Relaxed structures: Li4ZrS4

In Li4ZrS4, every Zr atom was replaced by Ti or Hf. Each began in the structure of Li4ZrS4, and the atoms and the lattice relaxed within its symmetry.

Li4ZrS4 (I-42m), relaxed in HSE06 (our DFT code):
{"group": "I-42m", "cell": {"a": 6.007, "c": 10.987}, "sites": [["Li", "4c", 0, 0.5, 0], ["Li", "4e", 0, 0, 0.2845], ["S", "8i", 0.2299, 0.2299, 0.1228], ["Zr", "2a", 0, 0, 0]]}

Li4ZrS4 (I-42m), relaxed in PBEsol (GPAW):
{"group": "I-42m", "cell": {"a": 6.005, "c": 10.799}, "sites": [["Li", "4c", 0, 0.5, 0], ["Li", "4e", 0, 0, 0.2872], ["S", "8i", 0.2294, 0.2294, 0.875], ["Zr", "2a", 0, 0, 0]]}

Li4ZrS4 (I-42m), relaxed in PBEsol+SOC (our DFT code):
{"group": "I-42m", "cell": {"a": 5.98, "c": 10.795}, "sites": [["Li", "4c", 0, 0.5, 0], ["Li", "4e", 0, 0, 0.2865], ["S", "8i", 0.2305, 0.2305, 0.8751], ["Zr", "2a", 0, 0, 0]]}

Li4ZrS4 (I-42m), relaxed in optB88-vdW (CP2K):
{"group": "I-42m", "cell": {"a": 6.052, "c": 10.804}, "sites": [["Li", "4c", 0, 0.5, 0], ["Li", "4e", 0, 0, 0.2907], ["S", "8i", 0.2304, 0.2304, 0.1254], ["Zr", "2a", 0, 0, 0]]}

Li4TiS4 (I-42m), relaxed in HSE06 (our DFT code):
{"group": "I-42m", "cell": {"a": 5.856, "c": 10.771}, "sites": [["Li", "4c", 0, 0.5, 0], ["Li", "4e", 0, 0, 0.2805], ["S", "8i", 0.2207, 0.2207, 0.88], ["Ti", "2a", 0, 0, 0]]}

Li4TiS4 (I-42m), relaxed in PBEsol+SOC (our DFT code):
{"group": "I-42m", "cell": {"a": 5.828, "c": 10.577}, "sites": [["Li", "4c", 0, 0.5, 0], ["Li", "4e", 0, 0, 0.2839], ["S", "8i", 0.2219, 0.2219, 0.1222], ["Ti", "2a", 0, 0, 0]]}

Li4TiS4 (I-42m), relaxed in HSE12s (our DFT code):
{"group": "I-42m", "cell": {"a": 5.854, "c": 10.738}, "sites": [["Li", "4c", 0, 0.5, 0], ["Li", "4e", 0, 0, 0.2814], ["S", "8i", 0.2203, 0.2203, 0.1201], ["Ti", "2a", 0, 0, 0]]}

Li4TiS4 (I-42m), relaxed in optB88-vdW (CP2K):
{"group": "I-42m", "cell": {"a": 5.878, "c": 10.635}, "sites": [["Li", "4c", 0, 0.5, 0], ["Li", "4e", 0, 0, 0.2858], ["S", "8i", 0.222, 0.222, 0.1224], ["Ti", "2a", 0, 0, 0]]}

Li4HfS4 (I-42m), relaxed in PBEsol (GPAW) (doubtful: two programs disagree under PBEsol):
{"group": "I-42m", "cell": {"a": 5.992, "c": 10.797}, "sites": [["Hf", "2a", 0, 0, 0], ["Li", "4c", 0, 0.5, 0], ["Li", "4e", 0, 0, 0.2867], ["S", "8i", 0.2283, 0.2283, 0.8752]]}

Li4HfS4 (I-42m), relaxed in PBEsol+SOC (our DFT code):
{"group": "I-42m", "cell": {"a": 5.958, "c": 10.775}, "sites": [["Hf", "2a", 0, 0, 0], ["Li", "4c", 0, 0.5, 0], ["Li", "4e", 0, 0, 0.286], ["S", "8i", 0.229, 0.229, 0.1246]]}

Li4HfS4 (I-42m), relaxed in OFR2 (VASP):
{"group": "I-42m", "cell": {"a": 5.952, "c": 10.693}, "sites": [["Hf", "2a", 0, 0, 0], ["Li", "4c", 0, 0.5, 0], ["Li", "4e", 0, 0, 0.2875], ["S", "8i", 0.2294, 0.2294, 0.1253]]}

Li4HfS4 (I-42m), relaxed in HSE12s (our DFT code):
{"group": "I-42m", "cell": {"a": 5.99, "c": 10.943}, "sites": [["Hf", "2a", 0, 0, 0], ["Li", "4c", 0, 0.5, 0], ["Li", "4e", 0, 0, 0.2849], ["S", "8i", 0.2286, 0.2286, 0.8773]]}

Li4HfS4 (I-42m), relaxed in optB88-vdW (CP2K):
{"group": "I-42m", "cell": {"a": 6.012, "c": 10.794}, "sites": [["Hf", "2a", 0, 0, 0], ["Li", "4c", 0, 0.5, 0], ["Li", "4e", 0, 0, 0.2894], ["S", "8i", 0.2287, 0.2287, 0.1246]]}
